Relaxed crystal structures

TlAgCdTe3 (Cm), relaxed in r2SCAN:
{"group": "Cm", "cell": {"a": 15.373, "b": 4.657, "c": 6.54, "beta": 115.25}, "sites": [["Tl", "2a", 0, 0, 0], ["Ag", "2a", 0.3355, 0, 0.359], ["Cd", "2a", 0.6717, 0, 0.6852], ["Te", "2a", 0.175, 0, 0.9386], ["Te", "2a", 0.4995, 0, 0.2729], ["Te", "2a", 0.8322, 0, 0.5832]]}

AgCdInPo3 (Cm), relaxed in r2SCAN:
{"group": "Cm", "cell": {"a": 15.698, "b": 4.747, "c": 6.733, "beta": 115.37}, "sites": [["Ag", "2a", 0, 0, 0], ["Cd", "2a", 0.3331, 0, 0.3471], ["In", "2a", 0.6648, 0, 0.6921], ["Po", "2a", 0.1621, 0, 0.4252], ["Po", "2a", 0.4981, 0, 0.7675], ["Po", "2a", 0.8369, 0, 0.0963]]}

AgCdGaS3 (Cm), relaxed in r2SCAN:
{"group": "Cm", "cell": {"a": 13.315, "b": 3.899, "c": 5.868, "beta": 115.99}, "sites": [["Ag", "2a", 0, 0, 0], ["Cd", "2a", 0.3255, 0, 0.3186], ["Ga", "2a", 0.6569, 0, 0.6675], ["S", "2a", 0.1618, 0, 0.4428], ["S", "2a", 0.5018, 0, 0.7229], ["S", "2a", 0.8156, 0, 0.0366]]}
